Relaxed point defects in YSc5N6 (C2/m)

Each is one defect in a periodic cell, named by the atoms that it adds and removes. Nearby atoms may have rearranged, and its site needn't be the most stable one. Unless it was free, the lattice is the bulk crystal's, which may come from another functional.

Mo in place of one Y atom (MoN36Sc30Y5, charge +3), loosely relaxed in r2SCAN:
72
Lattice="-8.4003 -4.8507 0.0001 -8.4003 4.8507 0.0001 3.7282 0 -10.5496" pbc="T T T"
Y -7.471 0.001 -10.545
Sc -10.266 1.618 -10.547
Sc -1.884 3.24 -10.542
N -3.819 -3.372 -9.359
N 2.004 0.002 -9.342
N -3.795 3.335 -9.331
N -6.497 -1.678 -9.22
N -0.916 -1.67 -9.216
N -9.414 -0.003 -9.225
N -3.791 -0.004 -9.206
N -6.497 1.677 -9.218
N -0.913 1.658 -9.212
Sc -5.612 -3.215 -7.914
Sc -8.401 -1.646 -7.922
Sc -2.79 -1.608 -7.886
Sc -11.207 -0.007 -7.926
Sc -5.602 0 -7.923
Sc -0.023 0.002 -7.888
Sc -8.4 1.646 -7.919
Sc -2.793 1.619 -7.901
Sc -5.598 3.223 -7.937
N -7.492 -3.214 -6.654
N -1.828 -0.009 -6.672
N -10.318 -1.66 -6.643
N -4.673 -1.682 -6.636
N -13.008 -0.005 -6.633
N -7.409 -0.003 -6.617
N -10.322 1.661 -6.644
N -4.679 1.68 -6.627
N -7.497 3.207 -6.647
Sc -3.744 -3.236 -5.309
Sc -6.533 -1.608 -5.268
Y -9.331 -0.004 -5.297
Y -3.74 0.002 -5.264
Sc -6.538 1.609 -5.287
Sc -9.327 3.228 -5.256
Sc -3.739 3.229 -5.309
Y -6.533 4.845 -5.282
Sc -9.337 -3.232 -5.247
N -5.579 -3.213 -3.905
N -8.393 -1.684 -3.928
N -2.752 -1.665 -3.911
N -11.242 0.004 -3.886
N -5.659 -0.003 -3.942
N -0.06 0.003 -3.927
N -8.402 1.675 -3.918
N -2.753 1.654 -3.913
N -5.577 3.21 -3.902
Sc -10.289 -1.612 -2.663
Sc -13.041 -0.007 -2.668
Sc -10.281 1.612 -2.662
Sc -7.461 -3.217 -2.639
Sc -4.67 -1.65 -2.636
Sc -7.466 -0.001 -2.632
Sc -1.867 -0.015 -2.643
Sc -4.67 1.645 -2.628
Sc -7.472 3.208 -2.641
N -9.28 -0.014 -1.355
N -12.151 -1.661 -1.348
N -6.573 -1.679 -1.338
N -3.654 0.002 -1.334
N -12.165 1.661 -1.34
N -6.574 1.678 -1.339
N -9.252 -3.372 -1.201
N -15.092 0.001 -1.21
N -9.266 3.353 -1.215
Mo -8.394 -4.809 -0.022
Sc -8.396 -1.605 0.001
Sc -2.788 -1.611 -0.008
Y -5.599 -0.001 -0.013
Sc -8.403 1.638 -0.006
Sc -2.804 1.607 0.001

Mo in place of one Y atom (MoN36Sc30Y5, charge +1, atomic moments summing to 1.7 μB), loosely relaxed in r2SCAN:
72
Lattice="-8.4003 -4.8507 0.0001 -8.4003 4.8507 0.0001 3.7282 0 -10.5496" pbc="T T T"
Sc -4.664 -1.643 -10.543
Sc -10.296 1.601 -10.546
N -3.748 -3.25 -9.261
N 1.94 -0.001 -9.297
N -3.785 3.316 -9.314
N -6.503 -1.673 -9.221
N -0.906 -1.657 -9.205
N -9.408 -0.003 -9.217
N -3.793 0.006 -9.2
N -6.501 1.673 -9.218
N -0.911 1.664 -9.213
Sc -5.587 -3.228 -7.946
Sc -8.402 -1.642 -7.915
Sc -2.803 -1.638 -7.919
Sc -11.224 0.01 -7.945
Sc -5.6 0.001 -7.916
Sc -0.013 -0.006 -7.908
Sc -8.402 1.641 -7.929
Sc -2.796 1.619 -7.91
Sc -5.599 3.226 -7.931
N -1.821 0.004 -6.653
N -7.499 -3.198 -6.633
N -10.305 -1.666 -6.635
N -4.688 -1.67 -6.624
N -13.016 -0.001 -6.633
N -7.415 0 -6.618
N -10.303 1.664 -6.627
N -4.678 1.675 -6.64
N -7.495 3.202 -6.644
Sc -3.731 -3.235 -5.291
Sc -6.533 -1.617 -5.288
Y -9.344 -0.002 -5.287
Y -3.735 -0.001 -5.266
Y 1.862 -0.001 -5.279
Sc -6.535 1.615 -5.271
Sc -0.933 1.614 -5.265
Sc -9.337 3.232 -5.268
Sc -3.735 3.234 -5.292
N -5.576 -3.206 -3.915
N -8.39 -1.676 -3.918
N -2.766 -1.665 -3.931
N -11.255 -0.007 -3.901
N -5.662 -0.003 -3.935
N -0.058 -0.002 -3.921
N -8.381 1.666 -3.934
N -2.764 1.662 -3.924
N -5.572 3.197 -3.926
Sc -10.274 -1.622 -2.651
Sc -7.47 -3.228 -2.629
Sc -4.667 -1.644 -2.633
Sc -13.06 0.003 -2.646
Sc -7.477 -0.003 -2.635
Sc -1.851 -0.013 -2.61
Sc -10.266 1.635 -2.641
Sc -4.667 1.64 -2.646
Sc -7.483 3.225 -2.613
N -9.285 -0.009 -1.353
N -12.164 1.656 -1.354
N -12.158 -1.667 -1.346
N -6.567 -1.676 -1.342
N -15.015 -0.002 -1.258
N -3.668 0 -1.338
N -6.564 1.672 -1.339
N -9.322 3.247 -1.298
N -9.284 -3.32 -1.243
Sc -14.016 -1.605 -0.008
Sc -2.774 -1.604 -0.011
Y -11.201 0.004 0
Y -5.606 -0.007 -0.004
Mo 0 0.001 -0.006
Sc -8.402 1.641 -0.016
Sc -2.782 1.603 0.001

Mo in place of one Y atom (MoN36Sc30Y5, charge +2, atomic moments summing to 0.8 μB), loosely relaxed in r2SCAN:
72
Lattice="-8.4003 -4.8507 0.0001 -8.4003 4.8507 0.0001 3.7282 0 -10.5496" pbc="T T T"
Sc -1.878 -3.233 -10.541
Y -7.471 0 -10.546
Sc -1.891 3.239 -10.535
N 2.021 -0.003 -9.354
N -3.787 -3.315 -9.316
N -3.765 3.289 -9.293
N -6.503 -1.675 -9.218
N -0.91 -1.664 -9.215
N -9.41 -0.001 -9.221
N -3.79 0.002 -9.198
N -6.503 1.674 -9.22
N -0.909 1.656 -9.212
Sc -5.598 -3.214 -7.918
Sc -8.402 -1.648 -7.922
Sc -2.802 -1.621 -7.902
Sc -11.225 -0.004 -7.945
Sc -5.598 -0.001 -7.924
Sc -0.032 0 -7.885
Sc -8.403 1.647 -7.919
Sc -2.803 1.625 -7.911
Sc -5.588 3.222 -7.937
N -7.49 -3.212 -6.656
N -1.82 -0.011 -6.663
N -10.308 -1.661 -6.629
N -4.675 -1.677 -6.639
N -13.016 -0.005 -6.635
N -7.412 -0.001 -6.615
N -10.31 1.663 -6.63
N -4.684 1.676 -6.627
N -7.494 3.206 -6.648
Sc -9.343 -3.232 -5.256
Sc -3.734 -3.235 -5.298
Sc -6.532 -1.608 -5.27
Y -9.34 -0.004 -5.297
Y -3.735 0.001 -5.259
Sc -6.536 1.607 -5.288
Sc -9.335 3.229 -5.265
Sc -3.729 3.227 -5.301
Y -6.536 4.847 -5.28
N -5.582 -3.212 -3.907
N -8.387 -1.68 -3.928
N -2.762 -1.664 -3.926
N -11.252 0.004 -3.894
N -5.663 -0.004 -3.942
N -0.055 0.004 -3.922
N -8.396 1.671 -3.917
N -2.761 1.657 -3.93
N -5.581 3.208 -3.903
Sc -13.034 -0.005 -2.672
Sc -10.268 1.622 -2.652
Sc -7.476 -3.217 -2.634
Sc -4.667 -1.651 -2.641
Sc -10.275 -1.626 -2.647
Sc -7.475 0 -2.629
Sc -1.849 -0.014 -2.615
Sc -4.666 1.646 -2.634
Sc -7.482 3.209 -2.639
N -12.155 -1.66 -1.351
N -9.285 -0.009 -1.358
N -6.565 -1.673 -1.339
N -3.664 -0.001 -1.335
N -12.172 1.657 -1.342
N -6.567 1.676 -1.34
N -9.299 3.3 -1.26
N -9.286 -3.312 -1.243
N -15.109 0.001 -1.196
Mo -8.39 -4.819 -0.016
Sc -8.394 -1.632 -0.002
Y -5.604 -0.001 -0.009
Sc -8.402 1.649 -0.006
Sc -2.787 1.607 -0.011
Sc -11.177 3.241 -0.014

Mo in place of one Y atom (MoN36Sc30Y5, charge +3), relaxed in HSE06:
72
Lattice="-8.4003 -4.8507 0.0001 -8.4003 4.8507 0.0001 3.7282 0 -10.5496" pbc="T T T"
Sc -4.67 -1.538 -10.547
Y -7.474 0.004 -10.548
Sc 0.903 1.607 -10.526
Sc -1.903 3.234 -10.515
N -3.844 -3.411 -9.395
N 1.987 0.006 -9.339
N -3.736 3.249 -9.264
N -6.502 -1.672 -9.225
N -0.933 -1.678 -9.213
N -9.415 0.002 -9.227
N -3.789 -0.039 -9.206
N -6.496 1.684 -9.222
N -0.897 1.658 -9.22
Sc -5.578 3.233 -7.958
Sc -5.634 -3.22 -7.915
Sc -8.397 -1.642 -7.911
Sc -2.773 -1.587 -7.861
Sc -11.202 -0.042 -7.922
Sc -5.603 0.003 -7.92
Sc -0.023 -0.004 -7.884
Sc -8.397 1.647 -7.922
Sc -2.804 1.628 -7.899
N -7.486 -3.216 -6.659
N -1.825 -0.021 -6.662
N -10.309 -1.663 -6.634
N -4.675 -1.687 -6.636
N -13.009 0 -6.632
N -7.412 -0.007 -6.619
N -10.319 1.656 -6.636
N -4.683 1.671 -6.621
N -7.504 3.202 -6.637
Sc -3.737 -3.241 -5.319
Sc -6.533 -1.603 -5.276
Y -9.33 -0.001 -5.291
Y -3.744 0.003 -5.263
Sc -6.534 1.61 -5.288
Sc -9.325 3.223 -5.263
Sc -3.747 3.222 -5.308
Y -6.534 4.838 -5.282
Sc -0.939 1.613 -5.247
N -5.59 -3.213 -3.899
N -8.392 -1.687 -3.926
N -2.759 -1.662 -3.908
N -11.244 -0.008 -3.892
N -5.662 -0.01 -3.946
N -0.058 0.005 -3.923
N -8.398 1.671 -3.918
N -2.75 1.652 -3.918
N -5.577 3.208 -3.907
Sc -7.443 -3.201 -2.674
Sc -10.307 -1.595 -2.675
Sc -13.027 -0.012 -2.68
Sc -1.876 -0.045 -2.653
Sc -10.276 1.621 -2.659
Sc -4.671 -1.646 -2.637
Sc -7.468 0.004 -2.635
Sc -4.671 1.647 -2.628
Sc -7.495 3.205 -2.632
N -12.146 -1.66 -1.356
N -9.283 -0.037 -1.354
N -6.569 -1.67 -1.338
N -3.658 0.007 -1.333
N -12.186 1.646 -1.344
N -6.569 1.681 -1.337
N -9.302 3.293 -1.263
N -9.223 -3.397 -1.176
N -15.144 0.009 -1.179
Mo -8.36 -4.66 -0.064
Sc -2.75 -1.583 -0.013
Y -5.597 -0.002 -0.006
Sc -13.96 1.637 -0.003
Sc -8.396 1.686 -0.001

Mo in place of one Y atom (MoN36Sc30Y5, charge +2, atomic moments summing to 0.9 μB), relaxed in HSE06:
72
Lattice="-8.4003 -4.8507 0.0001 -8.4003 4.8507 0.0001 3.7282 0 -10.5496" pbc="T T T"
Sc -1.878 -3.23 -10.534
Sc -1.891 3.235 -10.529
N 2.049 -0.007 -9.379
N -3.782 -3.308 -9.312
N -3.763 3.286 -9.29
N -6.504 -1.675 -9.221
N -0.908 -1.662 -9.215
N -9.409 -0.002 -9.227
N -3.787 -0.001 -9.198
N -6.503 1.677 -9.221
N -0.906 1.656 -9.212
Sc -5.594 -3.216 -7.925
Sc -8.399 -1.644 -7.92
Sc -2.8 -1.618 -7.895
Sc -11.223 -0.003 -7.946
Sc -5.598 -0.001 -7.924
Sc -0.041 0 -7.88
Sc -8.401 1.644 -7.921
Sc -2.802 1.624 -7.909
Sc -5.584 3.223 -7.936
N -7.489 -3.214 -6.656
N -1.823 -0.008 -6.653
N -10.305 -1.666 -6.627
N -4.676 -1.68 -6.639
N -13.016 -0.003 -6.635
N -7.412 0 -6.612
N -10.307 1.665 -6.628
N -4.685 1.677 -6.626
N -7.493 3.207 -6.649
Sc -3.734 -3.237 -5.298
Sc -6.531 -1.608 -5.273
Y -9.338 -0.004 -5.296
Y -3.737 0.002 -5.26
Sc -6.538 1.607 -5.287
Sc -0.942 1.615 -5.253
Sc -9.335 3.232 -5.264
Sc -3.729 3.23 -5.304
Y -6.537 4.848 -5.279
N -5.583 -3.212 -3.905
N -8.386 -1.681 -3.929
N -2.766 -1.666 -3.928
N -11.25 0.002 -3.904
N -5.663 -0.005 -3.946
N -0.055 0.001 -3.921
N -8.394 1.674 -3.919
N -2.764 1.662 -3.929
N -5.582 3.21 -3.903
Sc -13.025 -0.005 -2.679
Sc -10.269 1.621 -2.658
Sc -7.482 -3.218 -2.634
Sc -10.274 -1.623 -2.65
Sc -4.67 -1.646 -2.638
Sc -7.474 0 -2.63
Sc -1.85 -0.011 -2.611
Sc -4.67 1.642 -2.636
Sc -7.486 3.209 -2.635
N -12.159 -1.66 -1.35
N -9.287 -0.007 -1.358
N -6.566 -1.677 -1.338
N -3.664 0.001 -1.33
N -12.174 1.654 -1.343
N -6.566 1.677 -1.337
N -9.303 3.293 -1.264
N -9.289 -3.304 -1.248
N -15.14 0.003 -1.168
Mo -8.388 -4.823 -0.014
Sc -8.395 -1.633 -0.003
Y -11.2 0.001 -0.001
Y -5.603 -0.002 -0.006
Sc -8.402 1.647 -0.004
Sc -2.784 1.608 -0.016
Sc -11.176 3.239 -0.021

Mo in place of one Y atom (MoN36Sc30Y5, charge +1, atomic moments summing to 1.7 μB), relaxed in HSE06:
72
Lattice="-8.4003 -4.8507 0.0001 -8.4003 4.8507 0.0001 3.7282 0 -10.5496" pbc="T T T"
Sc -1.901 -3.25 -10.545
Sc -4.665 -1.645 -10.544
N -3.748 -3.25 -9.26
N 1.954 -0.001 -9.308
N -3.787 3.318 -9.315
N -6.504 -1.676 -9.222
N -0.906 -1.655 -9.208
N -9.406 0.001 -9.22
N -3.786 0.007 -9.203
N -6.505 1.672 -9.219
N -0.912 1.66 -9.213
Sc -5.584 -3.23 -7.945
Sc -8.405 -1.642 -7.916
Sc -2.805 -1.638 -7.916
Sc -11.226 0.009 -7.948
Sc -5.597 0.001 -7.92
Sc -0.017 -0.005 -7.904
Sc -8.403 1.643 -7.924
Sc -2.796 1.62 -7.907
Sc -5.6 3.226 -7.932
N -7.497 -3.198 -6.632
N -10.304 -1.665 -6.632
N -4.688 -1.669 -6.623
N -13.017 -0.002 -6.633
N -7.414 -0.002 -6.619
N -1.821 0.004 -6.646
N -10.304 1.665 -6.624
N -4.68 1.673 -6.638
N -7.492 3.205 -6.643
Sc -3.735 -3.236 -5.29
Sc -6.531 -1.615 -5.285
Y -9.341 -0.001 -5.289
Y -3.732 -0.002 -5.267
Y 1.864 -0.001 -5.279
Sc -6.539 1.613 -5.273
Sc -0.935 1.614 -5.264
Sc -9.336 3.233 -5.268
Sc -3.735 3.234 -5.294
N -5.579 -3.208 -3.914
N -8.391 -1.675 -3.919
N -2.767 -1.667 -3.933
N -11.252 -0.007 -3.911
N -5.658 -0.001 -3.938
N -0.055 -0.001 -3.924
N -8.383 1.666 -3.934
N -2.767 1.662 -3.925
N -5.574 3.196 -3.926
Sc -10.276 -1.622 -2.651
Sc -13.055 0.002 -2.652
Sc -7.471 -3.228 -2.627
Sc -4.668 -1.645 -2.634
Sc -7.475 -0.003 -2.636
Sc -1.847 -0.013 -2.609
Sc -10.266 1.635 -2.642
Sc -4.666 1.64 -2.642
Sc -7.487 3.227 -2.613
N -9.286 -0.01 -1.353
N -12.165 1.653 -1.35
N -12.158 -1.663 -1.345
N -6.566 -1.675 -1.339
N -3.666 -0.003 -1.337
N -6.567 1.674 -1.336
N -9.323 3.248 -1.298
N -9.283 -3.322 -1.241
N -15.027 -0.002 -1.248
Sc -14.016 -1.604 -0.004
Y -11.199 0.001 0
Y -5.603 -0.003 -0.007
Mo 0 0 -0.005
Sc -8.405 1.643 -0.013
Sc -2.783 1.601 -0.002
Sc -11.17 3.248 -0.012

Hf in place of one Y atom (HfN72Sc60Y11, charge +1), relaxed in r2SCAN:
144
Lattice="4.6721 -4.8507 10.5495 -10.2644 4.8507 5.2749 -7.4643 -9.7014 5.2749" pbc="T T T"
Hf 0 0 0
N -1.82 0 1.279
Sc -3.73 -3.214 2.635
Sc -0.931 -1.63 2.631
Sc -3.741 -0.001 2.643
N -5.628 -6.517 3.933
N -2.743 -4.85 3.931
N -5.626 -3.188 3.931
N -2.82 -1.654 3.918
N -5.538 0.001 3.921
Sc -7.464 -6.473 5.273
Y -4.666 -4.852 5.273
Sc -7.464 -3.237 5.273
Sc -1.865 -3.236 5.276
Sc -4.667 -1.615 5.276
Y -7.465 0.001 5.275
Y -1.865 -0.001 5.274
Sc -4.668 1.613 5.275
N -6.554 -8.123 6.555
N -9.304 -6.515 6.616
N -3.72 -6.52 6.619
N -6.584 -4.868 6.621
N -0.986 -4.85 6.619
N -9.304 -3.185 6.616
N -3.702 -3.186 6.614
N 1.904 -3.19 6.629
N -6.505 -1.667 6.616
N -0.902 -1.663 6.617
N -9.382 0.018 6.62
N -3.79 0.004 6.62
N -6.518 1.669 6.616
N -9.353 3.272 6.554
Sc -5.603 -9.701 7.905
Sc -8.396 -8.071 7.904
Sc -2.798 -8.066 7.909
Sc -11.193 -6.49 7.909
Sc -5.595 -6.481 7.915
Sc -8.396 -4.854 7.911
Sc -2.795 -4.849 7.914
Sc -11.194 -3.212 7.91
Sc -5.596 -3.214 7.914
Sc 0.009 -3.215 7.913
Sc -8.396 -1.638 7.914
Sc -2.796 -1.637 7.911
Sc -11.196 0.003 7.912
Sc -5.596 -0.002 7.914
Sc -8.395 1.63 7.918
N -7.41 -9.701 9.203
N -10.289 -8.047 9.195
N -4.697 -8.041 9.196
N -13.103 -6.504 9.207
N -7.483 -6.517 9.195
N -1.889 -6.514 9.206
N -10.207 -4.853 9.204
N -4.615 -4.857 9.198
N 0.995 -4.85 9.206
N -13.103 -3.197 9.208
N -7.489 -3.186 9.206
N -1.891 -3.184 9.212
N -10.292 -1.664 9.211
N -4.691 -1.665 9.208
N -7.416 0.008 9.197
N -10.279 1.669 9.199
Sc -6.53 -11.313 10.545
Y -3.73 -9.701 10.547
Sc -6.53 -8.086 10.545
Sc -0.928 -8.088 10.55
Sc -14.938 -6.46 10.55
Sc -9.33 -6.466 10.546
Sc 1.879 -6.461 10.549
Y -6.528 -4.851 10.55
Y -0.927 -4.852 10.549
Y -12.13 -4.85 10.55
Sc -14.936 -3.24 10.55
Sc -9.33 -3.238 10.548
Sc 1.881 -3.241 10.549
Sc -12.129 -1.614 10.549
Sc -3.727 -6.463 10.551
Sc -3.727 -3.236 10.553
Sc -6.527 -1.616 10.555
Y -9.327 -0.001 10.552
Sc -6.527 1.611 10.554
N -2.778 -11.37 11.901
N -5.641 -9.71 11.902
N -8.366 -8.036 11.891
N -2.765 -8.037 11.888
N -11.166 -6.517 11.887
N -5.568 -6.515 11.892
N 0.046 -6.505 11.892
N -14.052 -4.852 11.893
N -8.442 -4.844 11.901
N -2.849 -4.848 11.895
N -11.168 -3.187 11.894
N -5.574 -3.184 11.904
N 0.046 -3.198 11.892
N -8.36 -1.66 11.903
N -2.768 -1.655 11.904
N -5.647 -0.001 11.896
Sc -4.662 -11.332 13.182
Sc -7.46 -9.7 13.185
Sc -1.861 -9.704 13.187
Sc -10.261 -8.065 13.188
Sc -4.661 -8.064 13.185
Sc -13.065 -6.486 13.186
Sc -7.461 -6.488 13.185
Sc -1.863 -6.489 13.189
Sc -10.261 -4.852 13.185
Sc -4.661 -4.847 13.188
Sc -7.462 -3.22 13.184
Sc -1.864 -3.211 13.191
Sc -10.259 -1.635 13.19
Sc -4.661 -1.63 13.195
Sc -7.454 0 13.194
N -3.704 -12.974 14.546
N -6.539 -11.371 14.483
N -9.267 -9.706 14.479
N -3.675 -9.719 14.479
N -12.155 -8.039 14.482
N -6.552 -8.034 14.483
N -14.961 -6.511 14.471
N -9.355 -6.515 14.485
N -3.753 -6.516 14.483
N -12.071 -4.851 14.48
N -6.472 -4.833 14.478
N -9.336 -3.181 14.48
N -3.753 -3.187 14.483
N -6.504 -1.579 14.544
Sc -8.389 -11.315 15.825
Y -11.192 -9.7 15.826
Y -5.591 -9.702 15.824
Sc -8.391 -8.087 15.823
Sc -11.192 -6.466 15.823
Sc -5.593 -6.464 15.826
Y -8.391 -4.85 15.826
Sc -5.593 -3.228 15.826
N -7.519 -9.703 17.178
N -10.237 -8.048 17.181
N -7.43 -6.513 17.168
N -10.314 -4.852 17.169
N -7.429 -3.184 17.166
Sc -9.315 -9.7 18.456
Sc -12.126 -8.072 18.468
Sc -9.327 -6.488 18.464
N -11.237 -9.702 19.82

Hf in place of one Y atom (HfN36Sc30Y5, atomic moments summing to 0.6 μB), loosely relaxed in HSE06:
72
Lattice="-8.4003 -4.8507 0.0001 -8.4003 4.8507 0.0001 3.7282 0 -10.5496" pbc="T T T"
N -3.756 -3.27 -9.275
N 1.906 -0.002 -9.275
N -3.757 3.267 -9.276
N -6.508 -1.668 -9.213
N -0.911 -1.665 -9.211
N -9.396 -0.001 -9.215
N -3.792 0.003 -9.206
N -6.507 1.662 -9.212
N -0.913 1.659 -9.207
Sc -5.601 -3.218 -7.921
Sc -8.404 -1.639 -7.919
Sc -2.802 -1.627 -7.907
Sc -11.208 0 -7.921
Sc -5.604 -0.002 -7.92
Sc -0.013 -0.001 -7.908
Sc -8.402 1.64 -7.919
Sc -2.798 1.629 -7.914
Sc -5.603 3.219 -7.923
N -7.495 -3.202 -6.637
N -10.305 -1.662 -6.63
N -4.684 -1.671 -6.631
N -13.015 -0.004 -6.622
N -7.415 -0.001 -6.616
N -1.822 -0.003 -6.644
N -10.307 1.662 -6.633
N -4.687 1.668 -6.625
N -7.496 3.198 -6.633
Sc -9.336 -3.235 -5.265
Sc -3.736 -3.235 -5.289
Sc -6.534 -1.612 -5.275
Y -9.339 -0.002 -5.286
Y -3.736 -0.002 -5.27
Sc -6.536 1.61 -5.282
Sc -9.333 3.233 -5.269
Sc -3.734 3.233 -5.292
Y -6.536 4.848 -5.278
N -5.576 -3.201 -3.925
N -8.382 -1.67 -3.934
N -2.763 -1.664 -3.925
N -11.253 0.002 -3.913
N -5.658 -0.002 -3.939
N -0.058 -0.001 -3.935
N -8.388 1.668 -3.928
N -2.766 1.659 -3.929
N -5.574 3.198 -3.922
Sc -10.268 1.625 -2.65
Sc -7.468 -3.221 -2.633
Sc -10.272 -1.631 -2.647
Sc -4.667 -1.643 -2.639
Sc -13.061 -0.002 -2.647
Sc -7.47 0 -2.636
Sc -1.866 0 -2.634
Sc -4.666 1.637 -2.639
Sc -7.467 3.213 -2.638
N -12.155 -1.662 -1.351
N -9.281 -0.005 -1.351
N -9.315 -3.266 -1.284
N -6.562 -1.665 -1.345
N -14.981 -0.002 -1.281
N -3.678 -0.004 -1.34
N -12.16 1.661 -1.347
N -6.562 1.663 -1.345
N -9.314 3.27 -1.284
Sc -14.004 -1.61 -0.002
Sc -8.396 -1.625 -0.001
Sc -2.792 -1.614 -0.004
Y -11.199 -0.001 -0.003
Y -5.602 -0.002 -0.001
Hf -0.002 0.002 -0.003
Sc -14.006 1.61 -0.004
Sc -8.403 1.622 -0.006
Sc -2.794 1.607 -0.006

Ru in place of one Y atom (N36RuSc30Y5, charge -1), loosely relaxed in r2SCAN:
72
Lattice="-8.4003 -4.8507 0.0001 -8.4003 4.8507 0.0001 3.7282 0 -10.5496" pbc="T T T"
Sc 0.985 1.584 -10.547
N -3.736 -3.227 -9.236
N -6.501 -1.679 -9.227
N -0.91 -1.653 -9.194
N -9.41 0 -9.217
N -3.786 0 -9.197
N 1.839 0.001 -9.226
N -6.507 1.675 -9.229
N -0.915 1.653 -9.197
N -3.728 3.218 -9.236
Sc -5.578 -3.256 -7.98
Sc -11.248 -0.002 -7.983
Sc -5.577 3.249 -7.977
Sc -8.409 -1.658 -7.923
Sc -2.807 -1.645 -7.927
Sc -5.591 -0.003 -7.909
Sc -0.003 -0.003 -7.921
Sc -8.405 1.644 -7.922
Sc -2.809 1.636 -7.922
N -13.025 -0.005 -6.655
N -7.506 -3.188 -6.61
N -10.291 -1.668 -6.623
N -4.693 -1.659 -6.632
N -7.418 -0.003 -6.633
N -1.814 -0.004 -6.62
N -10.295 1.666 -6.618
N -4.696 1.66 -6.63
N -7.502 3.192 -6.619
Sc -3.737 -3.234 -5.285
Sc -6.53 -1.629 -5.279
Y -9.344 -0.004 -5.286
Y -3.731 -0.001 -5.271
Y 1.864 -0.001 -5.283
Sc -6.537 1.627 -5.276
Sc -0.942 1.616 -5.278
Sc -9.333 3.232 -5.272
Sc -3.73 3.232 -5.279
N -5.571 -3.199 -3.938
N -8.375 -1.663 -3.929
N -2.775 -1.669 -3.94
N -11.258 0.001 -3.937
N -5.655 0.001 -3.921
N -0.044 0.003 -3.905
N -8.378 1.654 -3.926
N -2.78 1.665 -3.936
N -5.567 3.192 -3.946
Sc -7.494 -3.25 -2.579
Sc -10.263 -1.64 -2.636
Sc -4.665 -1.648 -2.638
Sc -13.064 0.003 -2.633
Sc -7.482 -0.001 -2.644
Sc -1.822 0 -2.575
Sc -10.265 1.641 -2.631
Sc -4.663 1.657 -2.637
Sc -7.497 3.254 -2.577
N -12.156 -1.658 -1.36
N -9.288 -0.003 -1.359
N -12.16 1.652 -1.361
N -9.344 -3.221 -1.321
N -6.562 -1.679 -1.329
N -14.91 -0.004 -1.332
N -3.662 -0.002 -1.341
N -6.569 1.678 -1.333
N -9.338 3.224 -1.321
Sc -8.398 -1.674 -0.007
Sc -2.742 -1.581 0.001
Y -11.202 -0.002 -0.008
Y -5.601 -0.001 0
Ru 0 -0.002 -0.005
Sc -14.057 1.58 -0.007
Sc -8.4 1.67 -0.003
Sc -5.656 3.265 -0.009

Ru in place of one Y atom (N36RuSc30Y5, charge +1, atomic moments summing to 1.8 μB), loosely relaxed in r2SCAN:
72
Lattice="-8.4003 -4.8507 0.0001 -8.4003 4.8507 0.0001 3.7282 0 -10.5496" pbc="T T T"
Sc -1.9 -3.248 -10.547
Sc -4.67 -1.661 -10.548
Sc -1.897 3.244 -10.548
N -3.751 -3.26 -9.263
N 1.975 -0.001 -9.321
N -3.747 3.25 -9.267
N -6.506 -1.68 -9.221
N -0.904 -1.656 -9.206
N -9.409 0.001 -9.223
N -3.781 0.005 -9.194
N -6.504 1.675 -9.223
N -0.912 1.654 -9.201
Sc -11.238 -0.001 -7.971
Sc -5.587 -3.223 -7.934
Sc -8.408 -1.65 -7.917
Sc -2.807 -1.63 -7.911
Sc -5.591 0.001 -7.922
Sc -0.029 -0.002 -7.894
Sc -8.405 1.647 -7.918
Sc -2.807 1.631 -7.914
Sc -5.586 3.227 -7.942
N -7.496 -3.205 -6.641
N -10.3 -1.668 -6.62
N -4.681 -1.667 -6.635
N -13.02 -0.005 -6.65
N -7.41 0 -6.622
N -1.812 -0.007 -6.647
N -10.301 1.666 -6.621
N -4.689 1.67 -6.628
N -7.495 3.204 -6.64
Sc -3.735 -3.232 -5.29
Sc -6.534 -1.615 -5.273
Y -9.341 -0.006 -5.3
Y -3.726 0.003 -5.26
Sc -6.54 1.613 -5.283
Sc -0.945 1.619 -5.263
Sc -9.338 3.23 -5.267
Sc -3.728 3.23 -5.293
Y -6.534 4.849 -5.279
N -5.576 -3.207 -3.916
N -8.384 -1.673 -3.929
N -2.771 -1.67 -3.935
N -11.257 0.005 -3.912
N -5.657 -0.002 -3.938
N -0.05 0.003 -3.91
N -8.393 1.665 -3.922
N -2.773 1.666 -3.936
N -5.575 3.201 -3.915
Sc -13.041 0 -2.665
Sc -7.486 -3.23 -2.615
Sc -10.266 -1.633 -2.642
Sc -4.668 -1.649 -2.638
Sc -7.477 -0.004 -2.638
Sc -1.831 -0.002 -2.589
Sc -10.265 1.627 -2.644
Sc -4.665 1.648 -2.636
Sc -7.486 3.221 -2.623
N -12.159 -1.656 -1.355
N -9.286 -0.008 -1.366
N -12.169 1.652 -1.35
N -9.325 -3.253 -1.291
N -6.569 -1.677 -1.333
N -3.659 -0.004 -1.336
N -6.569 1.677 -1.335
N -9.322 3.256 -1.294
N -15.044 -0.001 -1.238
Y -11.195 0.002 -0.001
Y -5.6 -0.004 -0.009
Ru 0.001 -0.001 -0.004
Sc -2.776 1.604 -0.01
Sc -8.404 1.658 -0.007
Sc -11.173 3.245 -0.01
